Relaxed surfaces of MnSb2S4 (C2/m)

Miller indices refer to the conventional cell with roughly a = 12.8 Å, b = 3.8 Å, c = 15.1 Å, beta = 113.9°. A slab's termination, or an adsorbate's site, needn't be the most stable one. Unless it was free, the lattice is the bulk crystal's, which may come from another functional.

A (001) slab (4 Mn, 16 S and 8 Sb atoms), relaxed in r2SCAN+rVV10 with the first 10 atoms held:
28
Lattice="6.5603 0 0 2.2039 7.2787 0 0 0 25.8413" pbc="T T F"
Sb 0.962 1.68 11.241
Sb 2.063 5.319 11.241
S 3.128 3.012 11.749
S 4.229 6.651 11.749
S 5.636 0.278 13.956
S 6.738 3.917 13.956
Sb 4.62 2.571 14.587
Sb 5.722 6.211 14.587
S 2.142 1.337 15.761
S 3.244 4.976 15.761
S 4.883 2.486 7.078
S 5.985 6.126 7.078
Sb 5.899 0.193 7.639
Sb 7.001 3.833 7.639
S 1.808 1.431 8.93
S 2.91 5.07 8.93
Mn 3.982 2.757 9.407
Mn 5.084 6.396 9.407
S 5.1 0.429 9.948
S 6.202 4.068 9.948
Mn 6.511 0.016 16.317
Mn 7.613 3.655 16.317
S 5.487 2.314 16.886
S 6.589 5.953 16.886
Sb 2.953 1.095 18.083
Sb 4.055 4.735 18.083
S 1.954 3.383 18.659
S 3.056 7.023 18.659

A (101) slab (12 Mn, 48 S and 24 Sb atoms), relaxed in r2SCAN+rVV10:
84
Lattice="7.6051 0 0 0.0206 23.4642 0 0 0 27.639" pbc="T T F"
Sb 3.794 2.893 7.303
Sb 7.597 2.893 7.303
S 1.893 4.505 7.739
S 5.695 4.505 7.739
S 3.797 14.42 8.446
S 7.6 14.42 8.446
S 1.902 17.736 8.56
S 5.704 17.736 8.56
S 3.792 1.946 9.472
S 7.594 1.946 9.472
Mn 1.896 15.529 9.742
Mn 5.699 15.529 9.742
Sb 3.8 12.445 9.75
Sb 7.602 12.445 9.75
Sb 3.804 18.602 10.059
Sb 7.606 18.602 10.059
Mn 1.889 3.464 10.234
Mn 5.691 3.464 10.234
S 3.791 5.23 10.826
S 7.594 5.23 10.826
Sb 1.887 7.532 10.888
Sb 5.689 7.532 10.888
S 1.898 13.155 11.281
S 5.701 13.155 11.281
S 3.799 16.474 11.277
S 7.602 16.474 11.277
S 3.79 9.213 11.386
S 7.593 9.213 11.386
S 1.902 19.4 12.317
S 5.704 19.4 12.317
S 3.803 22.568 12.576
S 7.606 22.568 12.576
S 1.895 2.934 12.66
S 5.698 2.934 12.66
Sb 3.797 4.583 13.211
Sb 7.6 4.583 13.211
S 1.894 6.919 13.264
S 5.696 6.919 13.264
Sb 1.899 17.272 13.558
Sb 5.701 17.272 13.558
Mn 3.792 8.605 13.819
Mn 7.594 8.605 13.819
Mn 3.802 20.337 13.819
Mn 7.604 20.337 13.819
Sb 1.903 23.402 14.081
Sb 5.705 23.402 14.081
S 1.887 10.29 14.375
S 5.69 10.29 14.375
Sb 3.786 12.627 14.428
Sb 7.588 12.627 14.428
S 1.886 14.275 14.979
S 5.688 14.275 14.979
S 3.801 18.106 15.063
S 7.603 18.106 15.063
S 1.9 21.274 15.322
S 5.702 21.274 15.322
S 3.793 7.996 16.253
S 7.596 7.996 16.253
S 3.784 0.735 16.362
S 7.586 0.735 16.362
S 1.883 4.054 16.358
S 5.685 4.054 16.358
Sb 1.894 9.677 16.751
Sb 5.696 9.677 16.751
S 3.792 11.979 16.813
S 7.595 11.979 16.813
Mn 1.892 13.745 17.405
Mn 5.694 13.745 17.405
Sb 3.8 22.072 17.58
Sb 7.603 22.072 17.58
Mn 1.885 1.68 17.897
Mn 5.687 1.68 17.897
Sb 3.784 4.764 17.889
Sb 7.586 4.764 17.889
S 3.791 15.264 18.167
S 7.594 15.264 18.167
S 1.9 22.937 19.079
S 5.702 22.937 19.079
S 3.786 2.789 19.193
S 7.589 2.789 19.193
S 1.888 12.705 19.9
S 5.69 12.705 19.9
Sb 3.789 14.316 20.336
Sb 7.592 14.316 20.336

A (20-3) slab (12 Mn, 48 S and 24 Sb atoms), relaxed in r2SCAN+rVV10 with the first 50 atoms held:
84
Lattice="7.6051 0 0 -1.88 18.5254 0 0 0 30.6759" pbc="T T F"
S 1.915 0.622 11.727
S 5.717 0.622 11.727
Sb 0.006 6.053 11.824
Sb 3.809 6.053 11.824
Sb 0.018 10.571 11.807
Sb 3.821 10.571 11.807
S 0.023 15.442 12.544
S 3.825 15.442 12.544
Mn 1.912 2.962 12.572
Mn 5.714 2.962 12.572
S 1.921 9.006 12.601
S 5.723 9.006 12.601
Sb 1.925 13.878 13.338
Sb 5.728 13.878 13.338
Sb -1.865 18.395 13.32
Sb 1.937 18.395 13.32
S 1.909 5.301 13.417
S 5.711 5.301 13.417
S 0.022 11.658 14.049
S 3.825 11.658 14.049
S 0.008 2.191 14.203
S 3.811 2.191 14.203
Mn 1.922 10.124 14.906
Mn 5.725 10.124 14.906
S 0.034 18.056 15.608
S 3.836 18.056 15.608
S 0.02 8.59 15.762
S 3.822 8.59 15.762
S 1.936 14.946 16.394
S 5.738 14.946 16.394
Sb 1.907 1.852 16.491
Sb 5.71 1.852 16.491
Sb 1.92 6.37 16.473
Sb 5.722 6.37 16.473
S 1.924 11.241 17.211
S 5.727 11.241 17.211
Mn 1.933 17.286 17.239
Mn 5.735 17.286 17.239
S 0.019 4.805 17.267
S 3.822 4.805 17.267
Sb 0.024 9.677 18.005
Sb 3.826 9.677 18.005
Sb 0.036 14.195 17.987
Sb 3.838 14.195 17.987
S 0.007 1.1 18.084
S 3.81 1.1 18.084
S 1.923 7.457 18.715
S 5.726 7.457 18.715
S 0.029 16.516 18.869
S 3.832 16.516 18.869
Sb 1.921 14.603 7.276
Sb 5.724 14.603 7.276
S 0.02 13.068 7.924
S 3.823 13.068 7.924
S 1.919 15.825 9.302
S 5.721 15.825 9.302
Mn 0.016 14.434 10.264
Mn 3.819 14.434 10.264
S 0.006 3.855 10.94
S 3.809 3.855 10.94
S 1.919 12.77 11.115
S 5.722 12.77 11.115
Mn 0.026 5.824 19.536
Mn 3.828 5.824 19.536
S 1.935 13.933 20.347
S 5.738 13.933 20.347
S 1.926 4.384 20.482
S 5.729 4.384 20.482
S 0.033 10.837 21.087
S 3.835 10.837 21.087
Sb 1.931 16.267 21.147
Sb 5.733 16.267 21.147
S 0.022 7.084 21.968
S 3.825 7.084 21.968
Mn 0.037 13.323 22.095
Mn 3.839 13.323 22.095
Sb 1.924 5.509 22.552
Sb 5.726 5.509 22.552
Sb 1.933 10.336 22.688
Sb 5.736 10.336 22.688
S 0.029 15.687 22.793
S 3.831 15.687 22.793
S 1.936 12.508 23.617
S 5.739 12.508 23.617
